Relaxed crystal structures

Rb2Sn2S3 (I213), relaxed in r2SCAN+rVV10:
{"group": "I2_13", "cell": {"a": 9.946}, "sites": [["Rb", "8a", 0.0263, 0.0263, 0.0263], ["Sn", "8a", 0.2524, 0.2524, 0.2524], ["S", "12b", 0.2984, 0, 0.25]]}

Rb2Sn2S3 (P21/c), relaxed in r2SCAN+rVV10:
{"group": "P2_1/n", "cell": {"a": 12.747, "b": 13.115, "c": 5.188, "beta": 90.87}, "sites": [["Rb", "4e", 0.3866, 0.9674, 0.7014], ["Rb", "4e", 0.8679, 0.9497, 0.8404], ["Sn", "4e", 0.2609, 0.216, 0.6179], ["Sn", "4e", 0.483, 0.2969, 0.1199], ["S", "4e", 0.3772, 0.1451, 0.2473], ["S", "4e", 0.3602, 0.3718, 0.7661], ["S", "4e", 0.1154, 0.2996, 0.3363]]}

PbSnS2 (Pmc21), relaxed in r2SCAN+rVV10:
{"group": "Pmc2_1", "cell": {"a": 4.054, "b": 4.346, "c": 11.448}, "sites": [["Pb", "2a", 0, 0.1352, 0], ["Sn", "2b", 0.5, 0.3781, 0.2399], ["S", "2a", 0, 0.2323, 0.7568], ["S", "2b", 0.5, 0.2966, 0.461]]}

PbSnS2 (P21/m), relaxed in r2SCAN+rVV10:
{"group": "P2_1/m", "cell": {"a": 11.471, "b": 4.064, "c": 4.349, "beta": 91.16}, "sites": [["Sn", "2e", 0.1164, 0.25, 0.131], ["Pb", "2e", 0.6261, 0.25, 0.3713], ["S", "2e", 0.8593, 0.25, 0.4759], ["S", "2e", 0.3449, 0.25, 0.0551]]}
